Relaxed structures from a DFT study of a C dangling bond (backed by three Si) near the interface of SiO2 on the polar faces of 4H-SiC

They can include metastable forms and reference structures, such as a clean host or a free molecule. Learned potentials proposed many of the starting structures, and made any amorphous part.

A reaction's end (C91H9O63Si120, net moment 1 μB), relaxed in HSE06:
283
Lattice="11.0972 0 0 -0.4268 11.089 0 -0.8096 0.6209 25.9901" pbc="T T T"
C 4.059 4.648 0.51
C 3.17 7.636 0.626
C 7.962 1.062 0.748
C 4.936 1.643 0.661
C 0.97 5.311 0.734
C 6.16 6.878 0.713
C 8.273 9.053 0.712
C 10.848 0.139 0.786
C 1.886 2.395 0.776
C 10.008 3.073 0.813
C 7.031 3.905 0.792
C 9.184 6.081 0.81
C 5.303 9.831 0.799
C 2.317 10.579 0.77
C 0.187 8.312 0.99
Si 3.628 2.91 1.243
Si 2.751 5.865 1.178
Si 5.735 5.144 1.302
Si 4.877 8.098 1.34
Si 7.03 10.344 1.29
Si 1.459 0.677 1.398
Si 6.595 2.19 1.365
Si 0.605 3.592 1.402
Si 8.733 4.337 1.409
Si 7.858 7.338 1.355
Si 1.915 8.838 1.354
Si 9.969 9.532 1.396
Si 4.034 11.058 1.376
Si 9.629 1.386 1.518
Si -0.23 6.582 1.454
C 2.75 5.854 3.13
C 6.593 2.163 3.249
C 3.62 2.909 3.17
C 5.726 5.124 3.203
C 7.877 7.332 3.239
C 4.878 8.083 3.224
C 1.913 8.818 3.25
C 7.032 10.326 3.204
C 1.468 0.679 3.274
C 9.599 1.402 3.35
C 0.618 3.619 3.277
C 8.733 4.37 3.278
C -0.224 6.574 3.311
C 9.993 9.54 3.282
C 4.034 11.048 3.253
Si 2.341 4.136 3.829
Si 4.447 6.352 3.829
Si 6.592 8.582 3.841
Si 6.169 0.441 3.872
Si 3.185 1.19 3.866
Si 0.21 1.905 3.933
Si 8.295 2.646 3.902
Si 5.308 3.399 3.851
Si 10.442 4.849 3.908
Si 7.436 5.608 3.862
Si 1.498 7.082 3.858
Si 9.581 7.815 3.897
Si 3.612 9.319 3.878
Si 0.619 10.037 3.89
Si 8.72 10.767 3.916
C 5.312 3.39 5.749
C 2.344 4.134 5.739
C 4.453 6.352 5.732
C 6.59 8.574 5.74
C 6.169 0.426 5.761
C 3.184 1.182 5.766
C 0.201 1.905 5.804
C 8.295 2.641 5.779
C 10.442 4.855 5.782
C 7.441 5.605 5.751
C 1.494 7.081 5.752
C 9.584 7.816 5.777
C 3.61 9.313 5.769
C 0.622 10.037 5.782
C 8.722 10.764 5.791
Si 1.482 0.676 6.41
Si 9.578 1.405 6.394
Si 6.584 2.146 6.383
Si 3.613 2.901 6.392
Si 0.641 3.636 6.388
Si 8.726 4.37 6.38
Si 5.728 5.12 6.364
Si 2.763 5.852 6.387
Si -0.216 6.586 6.375
Si 7.864 7.336 6.367
Si 4.885 8.075 6.376
Si 1.908 8.806 6.394
Si 10.01 9.54 6.405
Si 7.013 10.286 6.403
Si 4.037 11.035 6.397
C 5.726 5.119 8.246
C -0.211 6.589 8.249
C 7.862 7.34 8.24
C 1.48 0.677 8.297
C 9.576 1.398 8.262
C 6.58 2.133 8.264
C 3.614 2.892 8.288
C 0.646 3.635 8.262
C 8.73 4.364 8.255
C 2.76 5.848 8.282
C 4.887 8.071 8.268
C 1.908 8.804 8.282
C 10.011 9.542 8.286
C 7.013 10.287 8.291
C 4.035 11.028 8.291
Si 6.991 3.864 8.839
Si 9.163 6.122 8.827
Si 7.874 0.925 8.92
Si 4.882 1.658 8.944
Si 1.911 2.408 8.928
Si 10.04 3.112 8.853
Si 4.034 4.615 8.92
Si 1.053 5.353 8.914
Si 6.164 6.838 8.891
Si 3.189 7.572 8.919
Si 0.198 8.307 8.904
Si 8.296 9.053 8.906
Si 5.308 9.79 8.925
Si 2.332 10.529 8.919
Si -0.664 11.273 8.912
C 10.053 3.097 10.711
C 6.982 3.851 10.687
C 9.162 6.125 10.673
C 7.878 0.927 10.827
C 1.908 2.414 10.831
C 4.038 4.613 10.824
C 1.052 5.346 10.82
C 6.165 6.834 10.785
C 3.193 7.571 10.822
C 0.194 8.299 10.791
C 8.295 9.049 10.797
C 5.309 9.788 10.827
C 2.327 10.528 10.805
C -0.669 11.278 10.8
C 4.879 1.654 10.87
Si 8.732 4.358 11.092
Si 1.472 0.679 11.408
Si 5.771 5.096 11.389
Si -0.258 6.564 11.397
Si 7.882 7.302 11.387
Si 1.897 8.802 11.419
Si 10.013 9.546 11.396
Si 7.02 10.283 11.441
Si 9.586 1.429 11.457
Si 6.605 2.168 11.453
Si 3.601 2.905 11.502
Si 0.603 3.625 11.458
Si 2.764 5.847 11.454
Si 4.901 8.063 11.465
Si 4.021 11.001 11.482
C 8.738 4.338 12.815
C 1.475 0.678 13.264
C 5.817 5.082 13.267
C -0.285 6.531 13.295
C 7.901 7.268 13.28
C 1.878 8.796 13.291
C 10.016 9.558 13.263
C 7.02 10.279 13.327
C 9.581 1.452 13.432
C 6.62 2.177 13.382
C 0.562 3.626 13.407
C 2.784 5.859 13.357
C 4.919 8.055 13.404
C 4.018 10.98 13.403
C 3.581 2.922 13.461
Si 10.193 4.792 13.843
Si 7.638 5.436 13.79
Si 9.596 7.813 13.842
Si 8.355 2.881 13.874
Si 4.555 6.297 13.921
Si 1.42 7.072 13.892
Si 0.617 10.045 13.88
Si 8.729 10.772 13.932
Si 6.17 0.427 13.963
Si 3.16 1.147 13.961
Si 0.223 1.873 13.992
Si 5.348 3.415 13.959
Si 2.244 4.196 14.038
Si 6.664 8.525 13.957
Si 3.555 9.213 14.033
C 8.719 4.407 15.131
H 1.259 7.143 15.339
O 4.791 6.159 15.549
O 9.54 7.937 15.471
O 0.668 10.21 15.523
O 6.067 0.428 15.578
O 2.949 1.025 15.59
O 5.511 3.627 15.588
O 6.992 8.554 15.587
O 3.326 8.93 15.649
O 8.734 10.503 15.561
O 0.425 1.654 15.651
O 1.986 4.48 15.652
Si 8.487 8.992 16.124
Si 1.525 0.539 16.214
H 8.702 4.447 16.216
Si 5.179 4.91 16.516
Si 6.216 0.728 17.142
H 10.391 1.754 17.085
Si 2.392 5.127 17.089
O 2.433 6.741 17.084
Si 3.07 8.234 17.107
O 7.446 1.751 17.329
O 3.871 4.565 17.397
O 4.881 1.441 17.729
O 6.261 5.269 17.654
O 8.745 8.918 17.691
O 4.524 8.172 17.796
O 1.213 11.481 17.813
O 10.013 1.526 17.943
O 6.059 10.385 17.86
O 2.072 9.086 18.053
O 1.498 4.574 18.318
Si 8.603 2.129 18.389
O 8.7 3.75 18.516
Si 5.568 9.052 18.641
O 8.932 6.448 18.712
Si 8.381 7.958 18.934
Si 1.467 10.306 18.927
O 6.771 8.056 19.047
Si 4.539 2.197 19.123
O 2.975 2.573 19.239
Si 5.862 5.02 19.246
O 5.461 3.468 19.399
Si 8.679 5.042 19.492
Si 1.876 3.678 19.629
O 0.059 9.999 19.645
H 4.814 5.918 19.721
O 8.179 1.42 19.781
O 4.853 9.543 19.989
O 7.203 5.202 20.135
O 2.498 10.645 20.149
O 0.517 2.981 20.165
O 4.949 1.148 20.27
O 9.052 8.556 20.26
O 9.766 4.811 20.655
Si 4.044 10.754 20.66
Si -1.001 9.65 20.811
O 2.45 4.599 20.86
Si 8.674 1.119 21.282
Si -0.516 3.558 21.285
O 9.244 10.928 21.319
O 9.551 2.41 21.736
O 1.069 6.637 21.716
O -0.21 8.965 22.052
O 7.343 0.899 22.202
Si 1.669 5.193 22.154
O 4.493 10.679 22.214
O 0.427 4.168 22.472
Si 0.242 7.582 22.737
Si 5.602 11.522 23.056
O 10.017 6.734 23.193
O 2.548 5.445 23.488
O 5.218 1.584 23.818
O 1.26 7.841 23.974
O 8.813 4.479 24.129
O 4.168 3.714 24.27
O 5.064 6.03 24.317
O 3.974 8.255 24.294
O 6.701 8.27 24.312
O 2.331 10.121 24.336
O 8.627 10.518 24.338
O 6.098 10.647 24.309
O 2.634 1.597 24.386
O 9.781 2.098 24.358
H -1.045 8.895 24.387
O -0.019 11.297 24.357
Si 9.598 5.88 24.487
Si 3.687 5.182 24.612
Si 4.09 2.211 24.763
Si 5.333 7.544 24.837
Si 2.458 8.572 24.759
Si 10.046 0.601 24.915
Si 7.291 9.723 24.851
Si 1.485 11.343 24.918
Si 8.788 3.153 25.081
H -0.759 8.696 25.05
O -0.095 5.675 25.315
O 7.451 2.153 25.362
O 8.555 6.758 25.369
H 0.99 3.024 25.672
H 6.254 4.513 25.688
H 4.465 10.464 25.697

A reaction's end (C91H9O63Si120, net moment 1 μB), relaxed in HSE06:
283
Lattice="11.0972 0 0 -0.4268 11.089 0 -0.8096 0.6209 25.9901" pbc="T T T"
C 4.058 4.641 0.515
C 3.165 7.63 0.638
C 4.934 1.637 0.662
C 0.968 5.306 0.737
C 6.155 6.871 0.716
C 8.272 9.043 0.716
C 10.849 0.127 0.791
C 7.963 1.053 0.75
C 1.885 2.389 0.778
C 10.01 3.062 0.814
C 7.031 3.898 0.792
C 9.187 6.078 0.81
C 0.183 8.301 0.838
C 5.302 9.824 0.8
C 2.316 10.568 0.777
Si 3.627 2.904 1.246
Si 2.75 5.858 1.183
Si 5.734 5.137 1.305
Si 4.873 8.092 1.345
Si 7.031 10.336 1.291
Si 1.459 0.671 1.401
Si 6.595 2.183 1.365
Si 0.605 3.587 1.404
Si 8.735 4.331 1.405
Si 7.854 7.33 1.357
Si 1.896 8.826 1.361
Si 9.98 9.512 1.396
Si 4.032 11.05 1.378
Si 9.63 1.376 1.52
Si -0.226 6.592 1.452
C 2.749 5.848 3.134
C 6.593 2.158 3.249
C 3.62 2.904 3.173
C 5.726 5.118 3.205
C 7.876 7.326 3.24
C 4.876 8.078 3.227
C 1.906 8.811 3.247
C 7.033 10.319 3.205
C 1.468 0.674 3.277
C 0.619 3.615 3.278
C 8.734 4.366 3.275
C -0.223 6.576 3.303
C 9.997 9.529 3.274
C 4.034 11.042 3.254
C 9.6 1.395 3.351
Si 2.341 4.131 3.831
Si 4.447 6.347 3.831
Si 6.591 8.577 3.843
Si 6.169 0.435 3.872
Si 3.185 1.185 3.868
Si 0.21 1.901 3.934
Si 8.296 2.641 3.901
Si 5.309 3.393 3.852
Si 10.444 4.849 3.903
Si 7.436 5.602 3.862
Si 1.497 7.077 3.86
Si 9.58 7.81 3.897
Si 3.607 9.313 3.876
Si 0.618 10.031 3.892
Si 8.724 10.757 3.912
C 2.344 4.13 5.74
C 4.452 6.348 5.733
C 6.589 8.57 5.741
C 6.169 0.421 5.761
C 3.184 1.178 5.768
C 0.2 1.901 5.805
C 8.295 2.637 5.779
C 5.312 3.385 5.75
C 10.442 4.853 5.779
C 7.441 5.601 5.752
C 1.493 7.077 5.753
C 9.584 7.811 5.777
C 3.607 9.309 5.768
C 0.621 10.034 5.783
C 8.722 10.759 5.789
Si 1.482 0.672 6.41
Si 9.578 1.4 6.392
Si 6.584 2.142 6.383
Si 3.613 2.897 6.393
Si 0.64 3.633 6.387
Si 8.726 4.366 6.378
Si 5.728 5.116 6.365
Si 2.762 5.848 6.388
Si -0.216 6.583 6.376
Si 7.863 7.332 6.367
Si 4.884 8.071 6.376
Si 1.907 8.802 6.395
Si 10.01 9.536 6.405
Si 7.014 10.282 6.402
Si 4.036 11.031 6.397
C 5.725 5.116 8.246
C -0.212 6.586 8.25
C 7.861 7.337 8.241
C 1.479 0.674 8.297
C 9.576 1.395 8.262
C 6.58 2.13 8.264
C 3.613 2.89 8.289
C 0.645 3.632 8.262
C 8.73 4.362 8.254
C 2.759 5.846 8.283
C 4.886 8.068 8.269
C 1.907 8.801 8.283
C 10.011 9.539 8.287
C 7.013 10.284 8.291
C 4.034 11.025 8.291
Si 6.991 3.862 8.838
Si 9.162 6.12 8.827
Si 7.873 0.922 8.92
Si 4.882 1.656 8.944
Si 1.91 2.405 8.928
Si 10.04 3.109 8.852
Si 4.033 4.612 8.921
Si 1.053 5.35 8.914
Si 6.163 6.835 8.891
Si 3.188 7.57 8.919
Si 0.198 8.305 8.904
Si 8.296 9.05 8.906
Si 5.308 9.788 8.925
Si 2.331 10.527 8.919
Si -0.665 11.27 8.912
C 10.052 3.095 10.711
C 6.982 3.85 10.687
C 9.162 6.123 10.673
C 7.877 0.925 10.827
C 1.907 2.413 10.831
C 4.037 4.612 10.825
C 1.051 5.345 10.82
C 6.165 6.833 10.785
C 3.192 7.57 10.822
C 0.193 8.297 10.792
C 8.294 9.048 10.798
C 5.308 9.786 10.827
C 2.327 10.527 10.805
C -0.669 11.277 10.8
C 4.879 1.653 10.87
Si 8.731 4.356 11.092
Si 1.471 0.678 11.408
Si 5.771 5.095 11.389
Si -0.258 6.563 11.397
Si 7.881 7.301 11.388
Si 1.896 8.801 11.419
Si 10.013 9.545 11.396
Si 7.019 10.282 11.441
Si 9.586 1.428 11.456
Si 6.605 2.167 11.453
Si 3.6 2.904 11.502
Si 0.602 3.624 11.458
Si 2.764 5.845 11.455
Si 4.9 8.062 11.465
Si 4.021 11 11.482
C 8.738 4.338 12.815
C 1.475 0.678 13.263
C 5.817 5.082 13.268
C -0.286 6.531 13.295
C 7.9 7.268 13.28
C 1.877 8.796 13.292
C 10.015 9.558 13.263
C 7.019 10.279 13.327
C 9.581 1.452 13.431
C 6.62 2.178 13.383
C 0.562 3.626 13.408
C 2.783 5.859 13.358
C 4.918 8.055 13.404
C 4.018 10.98 13.403
C 3.581 2.923 13.461
Si 10.192 4.792 13.843
Si 7.638 5.436 13.79
Si 9.595 7.813 13.842
Si 8.355 2.881 13.874
Si 4.554 6.297 13.921
Si 1.419 7.071 13.893
Si 0.617 10.046 13.881
Si 8.728 10.773 13.93
Si 6.169 0.428 13.964
Si 3.16 1.148 13.959
Si 0.223 1.873 13.991
Si 5.347 3.415 13.96
Si 2.244 4.196 14.04
Si 6.663 8.525 13.957
Si 3.554 9.214 14.033
C 8.719 4.407 15.131
H 1.258 7.142 15.34
O 4.791 6.16 15.549
O 9.539 7.939 15.472
O 0.669 10.213 15.524
O 6.065 0.435 15.58
O 2.95 1.028 15.588
O 5.51 3.629 15.589
O 6.99 8.556 15.586
O 3.324 8.933 15.649
O 8.734 10.506 15.559
O 0.425 1.656 15.651
O 1.986 4.482 15.655
Si 8.485 8.995 16.122
Si 1.527 0.543 16.213
H 8.702 4.446 16.216
Si 5.179 4.912 16.517
Si 6.214 0.737 17.144
H 10.391 1.76 17.086
Si 2.392 5.131 17.091
O 2.433 6.745 17.085
Si 3.068 8.239 17.107
O 7.446 1.759 17.331
O 3.872 4.569 17.399
O 4.88 1.453 17.734
O 6.262 5.272 17.654
O 8.742 8.928 17.689
O 4.521 8.178 17.796
O 1.221 11.491 17.812
O 10.014 1.537 17.945
O 6.054 10.395 17.863
O 2.07 9.092 18.053
O 1.501 4.583 18.324
Si 8.603 2.14 18.389
O 8.702 3.762 18.514
Si 5.564 9.059 18.641
O 8.935 6.461 18.712
Si 8.377 7.969 18.931
Si 1.468 10.315 18.925
O 6.767 8.06 19.042
Si 4.541 2.207 19.13
Si 5.865 5.028 19.247
O 2.979 2.59 19.256
O 5.466 3.476 19.407
Si 8.682 5.055 19.49
Si 1.879 3.695 19.641
O 0.053 10.017 19.634
H 4.817 5.926 19.721
O 8.178 1.438 19.784
O 4.851 9.546 19.991
O 7.206 5.213 20.134
O 0.522 2.994 20.177
O 2.498 10.65 20.151
O 4.949 1.153 20.273
O 9.041 8.577 20.256
O 9.771 4.826 20.652
Si 4.045 10.758 20.663
Si 10.091 9.668 20.8
O 2.443 4.626 20.87
Si 8.675 1.138 21.285
Si -0.515 3.575 21.29
O 9.246 10.947 21.318
O 9.55 2.43 21.74
O 1.074 6.669 21.747
O -0.208 8.975 22.028
O 7.346 0.914 22.207
Si 1.665 5.218 22.168
O 4.5 10.683 22.215
O 0.423 4.19 22.48
Si 0.214 7.604 22.752
Si 5.608 11.527 23.06
O 10.003 6.717 23.181
O 2.54 5.47 23.505
O 5.218 1.58 23.828
O 1.185 7.883 24.025
O 8.81 4.471 24.139
H 9.919 8.771 24.198
O 4.139 3.706 24.259
O 5.07 6.011 24.326
O 3.944 8.212 24.293
O 6.682 8.262 24.313
O 2.352 10.117 24.349
O 6.118 10.649 24.305
O 2.627 1.587 24.389
O 9.781 2.078 24.357
O 8.65 10.475 24.356
O -0.016 11.263 24.365
Si 9.597 5.872 24.49
Si 3.682 5.178 24.619
Si 4.082 2.206 24.765
Si 5.319 7.529 24.84
Si 2.441 8.565 24.776
Si 7.29 9.705 24.857
Si 1.489 11.331 24.926
Si 9.625 11.672 24.922
Si 8.792 3.139 25.084
O -0.097 5.67 25.317
O 7.454 2.142 25.363
O 8.569 6.775 25.368
H 0.991 3.017 25.674
H 6.252 4.507 25.688
H -0.651 8.87 25.726
H 4.464 10.457 25.698
